Relaxed surfaces of Si3B4O12 (C2)

Miller indices refer to the conventional cell with roughly a = 8.7 Å, b = 4.5 Å, c = 12.0 Å, beta = 114.9°. A slab's termination, or an adsorbate's site, needn't be the most stable one. Unless it was free, the lattice is the bulk crystal's, which may come from another functional.

A (100) slab (24 B, 72 O and 18 Si atoms), relaxed in r2SCAN+rVV10 with the first 40 atoms held:
114
Lattice="9.0668 0 0 0 12.1893 0 0 0 25.244" pbc="T T F"
Si 2.33 1.696 10.705
Si 6.864 1.696 10.705
O 3.268 3.017 10.693
O 7.801 3.017 10.693
O 0.725 4.555 11.403
O 5.259 4.555 11.403
O 2.849 5.479 11.69
O 7.383 5.479 11.69
B 1.502 5.635 11.729
B 6.036 5.635 11.729
Si 3.744 4.132 11.757
Si 8.277 4.132 11.757
O 1.393 1.623 12.015
O 5.927 1.623 12.015
O 0.912 6.825 12.044
O 5.445 6.825 12.044
B 1.384 8.05 12.444
B 5.917 8.05 12.444
O 2.744 8.241 12.516
O 7.277 8.241 12.516
O 0.477 9.036 12.728
O 5.01 9.036 12.728
B 3.651 9.227 12.8
B 8.184 9.227 12.8
O 3.66 3.464 13.229
O 8.193 3.464 13.229
O 3.178 10.452 13.2
O 7.712 10.452 13.2
Si 1.477 0.955 13.487
Si 6.01 0.955 13.487
B 3.769 11.641 13.515
B 8.302 11.641 13.515
O 0.583 11.798 13.554
O 5.116 11.798 13.554
O 2.992 0.532 13.841
O 7.526 0.532 13.841
Si 0.064 3.392 14.539
Si 4.597 3.392 14.539
O 1.001 2.07 14.551
O 5.535 2.07 14.551
O 6.455 1.223 6.823
O 0.384 1.716 6.842
O 2.705 2.967 7.149
Si 7.955 1.447 7.452
B 3.692 3.81 7.615
O 4.918 3.233 7.702
Si 5.323 1.678 7.935
Si 1.341 2.573 7.879
O 3.391 5.098 7.947
O 4.115 0.573 8.03
O 7.644 2.912 8.113
O 0.647 3.993 8.244
O 8.161 0.079 8.288
B 8.368 4.045 8.359
B 3.789 6.304 8.467
O 5.136 6.553 8.627
O 7.719 5.203 8.651
O 0.53 6.654 8.733
B 8.236 6.465 8.778
O 2.856 7.262 8.78
O 7.339 7.487 8.924
B 1.524 7.582 8.884
O 2.802 10.58 8.873
B 5.97 7.584 8.977
O 1.158 8.865 9.199
O 1.502 1.762 9.29
B 1.593 10.148 9.335
Si 3.83 11.761 9.298
O 5.91 1.596 9.442
O 5.438 8.786 9.376
B 6.021 10 9.619
O 7.369 10.171 9.73
Si 8.294 11.506 9.703
O 5.218 11.088 9.77
O 0.753 11.049 9.947
O 3.27 0.376 10.598
O 7.853 0.397 10.82
O 1.054 4.689 14.424
O 5.535 4.712 14.647
O 3.02 6.229 15.294
Si 1.495 5.77 15.541
O 7.483 6.189 15.474
O 0.569 7.104 15.515
B 8.287 7.276 15.626
O 8.179 3.492 15.803
Si 6.096 5.516 15.947
B 3.86 7.129 15.906
O 7.706 8.491 15.87
O 3.767 3.325 15.953
O 3.428 8.413 16.037
B 8.238 9.692 16.268
O 0.542 9.789 16.32
O 5.066 6.695 16.374
B 3.793 9.695 16.356
O 5.125 10.016 16.462
O 2.799 10.623 16.508
B 1.438 10.811 16.465
O 7.405 10.724 16.62
O 0.921 12.073 16.593
B 6.059 10.974 16.776
B 1.569 1.041 16.886
O 2.915 1.094 17.001
O 1.364 5.008 16.955
O 0.846 2.175 17.131
O 6.383 4.515 17.215
Si 7.591 3.41 17.309
O 5.66 12.18 17.296
Si 3.609 2.515 17.365
O 7.187 1.855 17.543
B 5.961 1.278 17.628
Si 1.156 3.64 17.792
O 4.973 2.121 18.093
O 2.652 3.371 18.402
O 8.723 3.865 18.421

A (201) slab (16 B, 48 O and 12 Si atoms), relaxed in r2SCAN+rVV10:
76
Lattice="4.5334 0 0 2.2667 14.4045 0 0 0 26.0146" pbc="T T F"
O 2.583 13.197 7.032
O 4.762 11.352 7.35
O 1.076 1.236 7.8
B 5.655 10.413 7.825
O 5.26 9.118 7.91
Si 3.385 12.001 7.862
O 2.942 3.003 8.012
O 5.055 3.934 8.029
B 3.711 4.13 8.071
O 3.102 5.355 8.128
B 3.53 6.65 8.249
O 2.609 7.676 8.237
B 1.248 7.874 8.178
O 2.38 10.783 8.206
O 4.887 6.857 8.35
Si 2.757 14.237 8.316
Si 1.435 2.673 8.468
O 3.693 13.075 9.084
O 3.817 0.138 9.353
O 1.363 2.463 10.071
Si 3.8 0.033 10.99
O 3.26 3.998 11.02
Si 2.333 2.706 11.337
O 5.271 5.661 11.348
O 5.47 8.024 11.324
O 2.864 6.622 11.377
B 1.516 6.789 11.358
B 5.946 9.313 11.378
O 2.771 9.516 11.396
O 5.036 10.337 11.362
B 3.676 10.542 11.461
B 3.81 13.051 11.505
O 5.16 13.208 11.504
O 3.029 14.183 11.538
O 3.299 1.438 11.593
O 3.217 11.822 11.619
Si 3.753 5.333 11.783
O 1.412 2.921 12.641
O 3.679 5.043 13.373
Si 1.486 2.632 14.231
O 1.032 6.526 14.422
O 3.217 10.547 14.395
O 3.029 8.186 14.476
O 5.16 9.161 14.51
B 3.81 9.318 14.509
O 0.597 1.342 14.637
B 3.676 11.827 14.553
O 2.771 12.853 14.619
B 5.946 13.056 14.636
B 3.783 1.176 14.657
O 3.004 2.303 14.666
Si 4.6 5.259 14.678
O 5.036 12.032 14.652
O 5.47 14.345 14.691
O 0.993 3.967 14.994
Si 1.534 7.931 15.025
O 3.629 5.502 15.944
O 1.551 7.826 16.661
O 3.693 9.293 16.931
Si 3.702 5.291 17.546
O 2.62 1.108 17.665
Si 2.757 8.132 17.698
B 3.515 0.09 17.837
O 0.342 0.288 17.777
B 1.263 1.314 17.765
O 2.38 11.586 17.809
O 0.835 2.609 17.887
B 1.444 3.835 17.943
O 2.788 4.03 17.985
O 5.209 4.961 18.003
O 5.26 13.251 18.104
O 3.343 6.729 18.215
Si 3.385 10.368 18.152
B 5.655 11.956 18.19
O 4.762 11.017 18.665
O 2.583 9.172 18.983

A (100) slab (12 B, 36 O and 9 Si atoms), relaxed in r2SCAN+rVV10 with the first 20 atoms held:
57
Lattice="4.5334 0 0 0 12.1893 0 0 0 26.5415" pbc="T T F"
O 0.725 11.025 11.305
O 3.268 0.374 12.015
Si 2.33 1.696 12.003
O 3.268 3.017 11.991
O 0.725 4.555 12.7
O 2.849 5.479 12.988
B 1.502 5.635 13.026
Si 3.744 4.132 13.055
O 1.393 1.623 13.312
O 0.912 6.825 13.342
B 1.384 8.05 13.741
O 2.744 8.241 13.813
O 0.477 9.036 14.026
B 3.651 9.227 14.098
O 3.66 3.464 14.527
O 3.178 10.452 14.497
Si 1.477 0.955 14.784
B 3.769 11.641 14.813
O 0.583 11.798 14.851
O 2.992 0.532 15.139
O 3.329 0.162 6.744
Si 4.076 0.509 8.004
O 0.861 1.416 8.162
O 2.953 2.859 8.881
Si 1.418 2.468 9.244
O 0.531 3.811 9.269
B 3.72 3.952 9.261
O 3.7 12.091 9.451
O 3.117 5.119 9.609
B 3.604 6.339 10.014
O 0.43 6.535 10.087
O 2.7 7.316 10.322
B 1.343 7.511 10.382
O 1.396 1.751 10.693
O 0.893 8.743 10.782
Si 3.751 11.459 10.935
B 1.503 9.939 11.021
O 2.848 10.114 10.996
O 0.937 2.063 15.8
Si 4.383 3.232 15.957
O 0.631 4.542 16.519
O 3.263 2.809 17.019
O 2.585 5.982 17.497
Si 1.263 5.141 17.891
B 3.452 6.716 18.273
O 1.429 1.416 18.394
Si 2.603 2.51 18.452
O 0.161 6.174 18.564
O 4.527 9.572 18.647
O 2.93 7.919 18.721
B 3.192 9.267 18.789
O 1.837 3.926 18.869
B 0.327 0.937 19.03
O 2.232 10.257 18.977
B 0.876 10.562 18.978
O 3.79 1.784 19.333
O 0.328 11.786 19.329
